Relaxed structures from a DFT study of Ir(C2H4) adsorbed on Ir(111) precovered with 3.9 I per nm²

They can include metastable forms and reference structures, such as a clean host or a free molecule. Learned potentials proposed many of the starting structures, and made any amorphous part.

A slab (C2H4I4Ir97), relaxed in rev-vdW-DF2 with the first 64 atoms held:
107
Lattice="10.9144 0 0 -5.4572 9.4522 0 0 0 30" pbc="T T F"
Ir 1.364 0.788 6
Ir 4.093 0.788 6
Ir 6.822 0.788 6
Ir 9.55 0.788 6
Ir 0 3.151 6
Ir 2.729 3.151 6
Ir 5.457 3.151 6
Ir 8.186 3.151 6
Ir -1.364 5.514 6
Ir 1.364 5.514 6
Ir 4.093 5.514 6
Ir 6.822 5.514 6
Ir -2.729 7.877 6
Ir 0 7.877 6
Ir 2.729 7.877 6
Ir 5.457 7.877 6
Ir 0 0 8.228
Ir 2.729 0 8.228
Ir 5.457 0 8.228
Ir 8.186 0 8.228
Ir -1.364 2.363 8.228
Ir 1.364 2.363 8.228
Ir 4.093 2.363 8.228
Ir 6.822 2.363 8.228
Ir -2.729 4.726 8.228
Ir 0 4.726 8.228
Ir 2.729 4.726 8.228
Ir 5.457 4.726 8.228
Ir -4.093 7.089 8.228
Ir -1.364 7.089 8.228
Ir 1.364 7.089 8.228
Ir 4.093 7.089 8.228
Ir 0 1.575 10.456
Ir 2.729 1.575 10.456
Ir 5.457 1.575 10.456
Ir 8.186 1.575 10.456
Ir -1.364 3.938 10.456
Ir 1.364 3.938 10.456
Ir 4.093 3.938 10.456
Ir 6.822 3.938 10.456
Ir -2.729 6.301 10.456
Ir 0 6.301 10.456
Ir 2.729 6.301 10.456
Ir 5.457 6.301 10.456
Ir -4.093 8.665 10.456
Ir -1.364 8.665 10.456
Ir 1.364 8.665 10.456
Ir 4.093 8.665 10.456
Ir 1.364 0.788 12.684
Ir 4.093 0.788 12.684
Ir 6.822 0.788 12.684
Ir 9.55 0.788 12.684
Ir 0 3.151 12.684
Ir 2.729 3.151 12.684
Ir 5.457 3.151 12.684
Ir 8.186 3.151 12.684
Ir -1.364 5.514 12.684
Ir 1.364 5.514 12.684
Ir 4.093 5.514 12.684
Ir 6.822 5.514 12.684
Ir -2.729 7.877 12.684
Ir 0 7.877 12.684
Ir 2.729 7.877 12.684
Ir 5.457 7.877 12.684
Ir 8.19 -0.001 14.89
Ir 1.376 2.343 14.935
Ir -1.359 2.366 14.893
Ir 4.106 2.377 14.918
Ir -0.007 4.719 14.915
Ir 2.734 4.725 14.888
Ir 5.471 4.72 14.908
Ir 8.186 4.722 14.877
Ir -1.366 7.089 14.947
Ir 1.365 7.072 14.927
Ir 4.099 7.091 14.914
Ir 6.813 7.074 14.91
Ir -5.455 9.449 14.892
Ir -2.718 9.447 14.888
Ir 0.001 9.449 14.891
Ir 6.834 2.355 14.959
Ir 0.049 1.581 17.094
Ir 2.711 1.591 17.108
Ir 5.507 1.587 17.109
Ir 8.175 1.57 17.098
Ir -1.311 3.912 17.098
Ir 1.376 3.92 17.064
Ir 4.106 3.917 17.091
Ir 6.847 3.934 17.144
Ir -2.732 6.332 17.124
Ir 2.705 6.319 17.091
Ir 5.499 6.315 17.099
Ir -4.071 8.64 17.058
Ir -1.355 8.64 17.093
Ir 4.109 8.637 17.082
Ir 1.378 8.657 17.061
Ir 0.024 6.302 17.153
Ir -2.497 4.732 19.137
I 9.6 0.718 19.345
I 4.096 0.776 19.343
I 4.022 5.536 19.332
I -0.249 6.055 19.821
H 7.196 2.566 20.216
C 7.175 3.632 20.458
H 6.169 4.058 20.506
C 8.229 4.227 21.209
H -1.841 3.623 21.551
H -2.884 5.117 21.814

A slab (C2H4I4Ir97), relaxed in rev-vdW-DF2 with the first 64 atoms held:
107
Lattice="10.9144 0 0 -5.4572 9.4522 0 0 0 30" pbc="T T F"
Ir 1.364 0.788 6
Ir 4.093 0.788 6
Ir 6.822 0.788 6
Ir 9.55 0.788 6
Ir 0 3.151 6
Ir 2.729 3.151 6
Ir 5.457 3.151 6
Ir 8.186 3.151 6
Ir -1.364 5.514 6
Ir 1.364 5.514 6
Ir 4.093 5.514 6
Ir 6.822 5.514 6
Ir -2.729 7.877 6
Ir 0 7.877 6
Ir 2.729 7.877 6
Ir 5.457 7.877 6
Ir 0 0 8.228
Ir 2.729 0 8.228
Ir 5.457 0 8.228
Ir 8.186 0 8.228
Ir -1.364 2.363 8.228
Ir 1.364 2.363 8.228
Ir 4.093 2.363 8.228
Ir 6.822 2.363 8.228
Ir -2.729 4.726 8.228
Ir 0 4.726 8.228
Ir 2.729 4.726 8.228
Ir 5.457 4.726 8.228
Ir -4.093 7.089 8.228
Ir -1.364 7.089 8.228
Ir 1.364 7.089 8.228
Ir 4.093 7.089 8.228
Ir 0 1.575 10.456
Ir 2.729 1.575 10.456
Ir 5.457 1.575 10.456
Ir 8.186 1.575 10.456
Ir -1.364 3.938 10.456
Ir 1.364 3.938 10.456
Ir 4.093 3.938 10.456
Ir 6.822 3.938 10.456
Ir -2.729 6.301 10.456
Ir 0 6.301 10.456
Ir 2.729 6.301 10.456
Ir 5.457 6.301 10.456
Ir -4.093 8.665 10.456
Ir -1.364 8.665 10.456
Ir 1.364 8.665 10.456
Ir 4.093 8.665 10.456
Ir 1.364 0.788 12.684
Ir 4.093 0.788 12.684
Ir 6.822 0.788 12.684
Ir 9.55 0.788 12.684
Ir 0 3.151 12.684
Ir 2.729 3.151 12.684
Ir 5.457 3.151 12.684
Ir 8.186 3.151 12.684
Ir -1.364 5.514 12.684
Ir 1.364 5.514 12.684
Ir 4.093 5.514 12.684
Ir 6.822 5.514 12.684
Ir -2.729 7.877 12.684
Ir 0 7.877 12.684
Ir 2.729 7.877 12.684
Ir 5.457 7.877 12.684
Ir 0.005 0.003 14.881
Ir 2.744 0.006 14.936
Ir 5.462 0.004 14.909
Ir 1.363 2.348 14.912
Ir 9.552 2.345 14.907
Ir 4.1 2.361 14.9
Ir 6.827 2.362 14.886
Ir 0.02 4.725 14.931
Ir 2.737 4.723 14.886
Ir 5.462 4.73 14.938
Ir 8.183 4.723 14.901
Ir -4.092 7.097 14.915
Ir -1.361 7.085 14.887
Ir 1.369 7.088 14.886
Ir 4.105 7.098 14.925
Ir 2.73 9.449 14.927
Ir 2.738 1.542 17.1
Ir -0.006 1.565 17.142
Ir 5.464 1.567 17.083
Ir 8.205 1.573 17.1
Ir -1.343 3.93 17.066
Ir 1.33 3.936 17.102
Ir 6.856 3.946 17.107
Ir 4.111 3.959 17.074
Ir 0.002 6.249 17.102
Ir -2.714 6.275 17.064
Ir 2.738 6.294 17.057
Ir 5.478 6.286 17.149
Ir -4.037 8.637 17.121
Ir 1.404 8.649 17.083
Ir 4.058 8.638 17.119
Ir -1.39 8.664 17.1
Ir 5.399 9.244 19.131
I 2.78 3.224 19.332
I 0.008 7.832 19.335
I 6.794 2.38 19.375
I 5.557 6.641 19.815
H 9.58 1.903 20.234
C -0.395 1.398 20.471
H 0.469 2.065 20.522
C 10.519 0.181 21.21
H 4.12 9.189 21.542
H -4.981 9.363 21.815

A slab (C2H4I4Ir97), relaxed in rev-vdW-DF2 with the first 64 atoms held:
107
Lattice="10.9144 0 0 -5.4572 9.4522 0 0 0 30" pbc="T T F"
Ir 1.364 0.788 6
Ir 4.093 0.788 6
Ir 6.822 0.788 6
Ir 9.55 0.788 6
Ir 0 3.151 6
Ir 2.729 3.151 6
Ir 5.457 3.151 6
Ir 8.186 3.151 6
Ir -1.364 5.514 6
Ir 1.364 5.514 6
Ir 4.093 5.514 6
Ir 6.822 5.514 6
Ir -2.729 7.877 6
Ir 0 7.877 6
Ir 2.729 7.877 6
Ir 5.457 7.877 6
Ir 0 0 8.228
Ir 2.729 0 8.228
Ir 5.457 0 8.228
Ir 8.186 0 8.228
Ir -1.364 2.363 8.228
Ir 1.364 2.363 8.228
Ir 4.093 2.363 8.228
Ir 6.822 2.363 8.228
Ir -2.729 4.726 8.228
Ir 0 4.726 8.228
Ir 2.729 4.726 8.228
Ir 5.457 4.726 8.228
Ir -4.093 7.089 8.228
Ir -1.364 7.089 8.228
Ir 1.364 7.089 8.228
Ir 4.093 7.089 8.228
Ir 0 1.575 10.456
Ir 2.729 1.575 10.456
Ir 5.457 1.575 10.456
Ir 8.186 1.575 10.456
Ir -1.364 3.938 10.456
Ir 1.364 3.938 10.456
Ir 4.093 3.938 10.456
Ir 6.822 3.938 10.456
Ir -2.729 6.301 10.456
Ir 0 6.301 10.456
Ir 2.729 6.301 10.456
Ir 5.457 6.301 10.456
Ir -4.093 8.665 10.456
Ir -1.364 8.665 10.456
Ir 1.364 8.665 10.456
Ir 4.093 8.665 10.456
Ir 1.364 0.788 12.684
Ir 4.093 0.788 12.684
Ir 6.822 0.788 12.684
Ir 9.55 0.788 12.684
Ir 0 3.151 12.684
Ir 2.729 3.151 12.684
Ir 5.457 3.151 12.684
Ir 8.186 3.151 12.684
Ir -1.364 5.514 12.684
Ir 1.364 5.514 12.684
Ir 4.093 5.514 12.684
Ir 6.822 5.514 12.684
Ir -2.729 7.877 12.684
Ir 0 7.877 12.684
Ir 2.729 7.877 12.684
Ir 5.457 7.877 12.684
Ir 2.744 0.006 14.924
Ir 1.365 2.35 14.91
Ir 4.111 2.363 14.904
Ir 6.842 2.355 14.937
Ir 9.548 2.36 14.889
Ir 0.007 4.713 14.937
Ir 2.732 4.723 14.89
Ir 5.455 4.713 14.919
Ir 8.185 4.725 14.873
Ir -4.085 7.082 14.886
Ir -1.367 7.08 14.938
Ir 1.348 7.087 14.924
Ir 4.095 7.097 14.912
Ir 0.002 9.449 14.888
Ir 2.725 9.442 14.903
Ir 5.458 9.449 14.894
Ir 2.727 1.534 17.089
Ir 0.028 1.574 17.075
Ir 5.485 1.593 17.096
Ir 8.182 1.587 17.081
Ir -1.341 3.921 17.093
Ir 1.364 3.946 17.084
Ir 6.817 3.946 17.132
Ir 4.142 3.968 17.102
Ir -2.743 6.336 17.118
Ir 2.758 6.309 17.072
Ir 5.461 6.303 17.071
Ir -4.071 8.632 17.067
Ir 1.382 8.637 17.099
Ir 4.12 8.602 17.108
Ir -1.372 8.663 17.107
Ir 0.034 6.282 17.167
Ir -2.616 4.798 19.127
I 9.607 0.792 19.333
I 2.741 3.154 19.331
I 5.478 0.101 19.358
I -0.282 5.907 19.84
H 6.636 3.022 20.321
H 5.85 4.683 20.269
C 6.765 4.104 20.418
C 7.828 4.631 21.209
H 8.517 3.953 21.722
H -3.186 5.617 21.671
